Relaxed surfaces of SrRu2Sb2 (I4/mmm)

Miller indices refer to the conventional cell with roughly a = 4.4 Å, c = 12.2 Å. A slab's termination, or an adsorbate's site, needn't be the most stable one. Unless it was free, the lattice is the bulk crystal's, which may come from another functional.

A (001) slab (12 Ru, 12 Sb and 6 Sr atoms), relaxed in r2SCAN:
30
Lattice="6.3113 0 0 0 6.3113 0 0 0 32.4913" pbc="T T F"
Sr 0 0 8.178
Sb 3.156 0 9.157
Sb 0 3.156 9.166
Ru 1.582 1.579 10.54
Ru 4.729 1.579 10.54
Ru 1.582 4.732 10.54
Ru 4.729 4.732 10.54
Sb 0 0 11.821
Sb 3.156 3.156 11.805
Sr 3.156 0 13.378
Sr 0 3.156 13.379
Sb 0 0 14.957
Sb 3.156 3.156 14.963
Ru 1.574 1.578 16.246
Ru 4.737 1.578 16.246
Ru 1.574 4.733 16.246
Ru 4.737 4.733 16.246
Sb 3.156 0 17.529
Sb 0 3.156 17.534
Sr 0 0 19.112
Sr 3.156 3.156 19.113
Sb 3.156 0 20.686
Sb 0 3.156 20.67
Ru 1.582 1.577 21.951
Ru 4.729 1.577 21.951
Ru 1.582 4.735 21.951
Ru 4.729 4.735 21.951
Sb 0 0 23.325
Sb 3.156 3.156 23.334
Sr 0 3.156 24.313

A (001) slab (6 Ru, 6 Sb and 3 Sr atoms), relaxed in r2SCAN with the first 5 atoms held:
15
Lattice="4.4628 0 0 0 4.4628 0 0 0 30.9307" pbc="T T F"
Sb 2.231 2.231 13.397
Ru 2.231 0 14.685
Ru 0 2.231 14.685
Sb 0 0 15.973
Sr 2.231 2.231 17.534
Sb 0 0 7.784
Ru 2.231 0 9.105
Ru 0 2.231 9.105
Sb 2.231 2.231 10.333
Sr 0 0 11.822
Sb 0 0 19.126
Ru 2.231 0 20.428
Ru 0 2.231 20.428
Sb 2.231 2.231 21.831
Sr 0 0 22.793
